Relaxed surfaces of V3Mn3C (Fd-3m)

Miller indices refer to the conventional cell with roughly a = 10.5 Å. A slab's termination, or an adsorbate's site, needn't be the most stable one. Unless it was free, the lattice is the bulk crystal's, which may come from another functional.

A (111) slab (8 C, 24 Mn and 24 V atoms, net moment 17.4 μB), relaxed in PBEsol with the first 21 atoms held:
56
Lattice="7.5511 0 0 -3.7755 6.5394 0 0 0 25.4905" pbc="T T F"
V 1.888 0.579 11.227
V -0.443 4.615 11.227
V 4.218 4.615 11.227
C 0 0 11.636
C 3.776 0 11.636
C -1.888 3.27 11.636
Mn 1.888 3.27 11.636
V -0.443 1.924 12.045
V 4.218 1.924 12.045
V 1.888 5.961 12.045
Mn 1.888 1.848 13.445
Mn 0.657 3.981 13.445
Mn 3.119 3.981 13.445
V -1.888 3.781 13.586
V -3.333 6.284 13.586
V -0.443 6.284 13.586
Mn 5.663 1.09 13.982
Mn 0 2.18 14.719
Mn 3.776 2.18 14.719
C -1.888 5.45 14.719
Mn 1.888 5.45 14.719
Mn -1.888 3.923 7.145
Mn -3.209 6.213 7.145
Mn -0.566 6.213 7.145
V -0.394 1.953 7.619
V 4.169 1.953 7.619
V 1.888 5.904 7.619
Mn 1.888 3.27 7.675
Mn 1.888 0.979 8.531
C 5.663 1.09 8.544
Mn -0.096 4.415 8.531
Mn 3.871 4.415 8.531
Mn -1.888 5.45 9.311
V 4.214 0.253 9.71
V 7.113 0.253 9.71
V 5.663 2.764 9.71
Mn 0.682 2.573 9.785
Mn 3.094 2.573 9.785
Mn 1.888 4.662 9.785
Mn 1.888 3.27 15.509
V 1.888 0.585 15.8
V -0.437 4.612 15.8
V 4.213 4.612 15.8
Mn 4.444 0.386 16.055
Mn 6.882 0.386 16.055
Mn 5.663 2.498 16.055
V 0.489 2.462 17.334
V 3.286 2.462 17.334
V 1.888 4.884 17.334
C 1.888 1.142 17.913
V -1.888 3.806 17.917
C 0.045 4.333 17.913
C 3.73 4.333 17.913
V -3.311 6.271 17.917
V -0.464 6.271 17.917
Mn 5.663 1.09 17.996

A (110) slab (12 C, 36 Mn and 36 V atoms, net moment 14 μB), relaxed in PBEsol with the first 28 atoms held:
84
Lattice="7.5511 0 0 0 10.6789 0 0 0 24.6555" pbc="T T F"
Mn 5.663 0.464 11.056
Mn 1.888 10.215 11.056
V 0.443 4.005 11.269
V 3.333 4.005 11.269
V 4.218 6.674 11.269
V 7.108 6.674 11.269
C 1.888 2.67 11.712
Mn 5.663 2.67 11.712
Mn 1.888 8.009 11.712
C 5.663 8.009 11.712
V 0.443 1.335 12.155
V 3.333 1.335 12.155
V 4.218 9.344 12.155
V 7.108 9.344 12.155
Mn 5.663 4.875 12.369
Mn 1.888 5.804 12.369
C 0 0 13.6
C 3.776 0 13.6
V 5.663 0.709 13.6
Mn 4.432 3.134 13.6
Mn 6.894 3.134 13.6
V 1.888 3.378 13.6
Mn 0 5.339 13.6
Mn 3.776 5.339 13.6
V 5.663 7.301 13.6
Mn 0.657 7.545 13.6
Mn 3.119 7.545 13.6
V 1.888 9.97 13.6
Mn 5.663 4.9 7.261
Mn 1.888 5.779 7.261
V 0.441 1.351 7.759
V 3.335 1.351 7.759
C 1.888 2.709 7.783
C 5.663 7.97 7.783
V 4.217 9.328 7.759
V 7.11 9.328 7.759
Mn 5.663 2.799 7.9
Mn 1.888 7.88 7.9
Mn 5.663 0.46 8.406
Mn 1.888 10.219 8.406
V 0.488 3.98 8.461
V 3.288 3.98 8.461
V 4.263 6.698 8.461
V 7.063 6.698 8.461
Mn 4.459 2.204 9.793
Mn 6.868 2.204 9.793
C 0 5.339 9.839
C 3.776 5.339 9.839
Mn 0.683 8.475 9.793
Mn 3.092 8.475 9.793
Mn 0 0 9.912
Mn 3.776 0 9.912
V 1.888 1.953 9.858
V 5.663 4.632 9.857
V 1.888 6.047 9.857
V 5.663 8.726 9.858
Mn 5.663 4.816 14.844
Mn 1.888 5.863 14.844
V 0.409 1.341 15.033
V 3.366 1.341 15.033
V 4.185 9.338 15.033
V 7.142 9.338 15.033
Mn 5.663 2.572 15.524
C 1.888 2.679 15.46
C 5.663 8 15.46
Mn 1.888 8.106 15.524
V 0.426 4.005 15.894
V 3.35 4.005 15.894
V 4.201 6.674 15.894
V 7.126 6.674 15.894
Mn 5.663 0.418 16.266
Mn 1.888 10.261 16.266
V 5.663 4.715 17.142
V 1.888 5.963 17.142
V 1.888 1.831 17.191
V 5.663 8.847 17.191
Mn 0 0 17.298
Mn 3.776 0 17.298
C 0 5.339 17.321
C 3.776 5.339 17.321
Mn 4.379 2.242 17.473
Mn 6.948 2.242 17.473
Mn 0.604 8.437 17.473
Mn 3.172 8.437 17.473

A (100) slab (8 C, 24 Mn and 24 V atoms, net moment 9.7 μB), relaxed in PBEsol with the first 23 atoms held:
56
Lattice="7.5511 0 0 0 7.5511 0 0 0 24.6126" pbc="T T F"
Mn 1.888 2.544 10.194
Mn 1.888 5.007 10.194
C 0 0 10.658
C 3.776 0 10.658
Mn 0 3.776 10.658
Mn 3.776 3.776 10.658
Mn 5.663 2.544 11.123
Mn 5.663 5.007 11.123
V 5.663 0 11.367
V 0.443 1.445 11.993
V 3.333 1.445 11.993
V 0.443 6.106 11.993
V 3.333 6.106 11.993
V 1.888 3.776 12.619
Mn 4.432 3.776 12.864
Mn 6.894 3.776 12.864
C 1.888 1.888 13.328
Mn 5.663 1.888 13.328
C 1.888 5.663 13.328
Mn 5.663 5.663 13.328
Mn 4.432 0 13.792
Mn 6.894 0 13.792
V 1.888 0 14.037
V 5.663 0 7.49
Mn 0.541 0 7.653
Mn 3.234 0 7.653
C 5.663 1.913 8.03
C 5.663 5.638 8.03
Mn 1.888 1.71 8.128
Mn 1.888 5.841 8.128
Mn 0.623 3.776 8.282
Mn 3.153 3.776 8.282
V 5.663 3.776 8.847
V 4.237 1.451 9.338
V 7.09 1.451 9.338
V 4.237 6.1 9.338
V 7.09 6.1 9.338
V 1.888 0 10.036
V 0.439 2.362 14.628
V 3.337 2.362 14.628
V 0.439 5.189 14.628
V 3.337 5.189 14.628
V 5.663 3.776 15.266
Mn 5.663 1.198 15.627
Mn 5.663 6.353 15.627
Mn 0.183 0 15.957
Mn 3.593 0 15.957
C 3.82 3.776 16.065
C 7.506 3.776 16.065
V 1.888 3.776 16.528
Mn 1.888 1.277 16.559
Mn 1.888 6.274 16.559
V 4.186 2.117 17.047
V 7.14 2.117 17.047
V 4.186 5.434 17.047
V 7.14 5.434 17.047
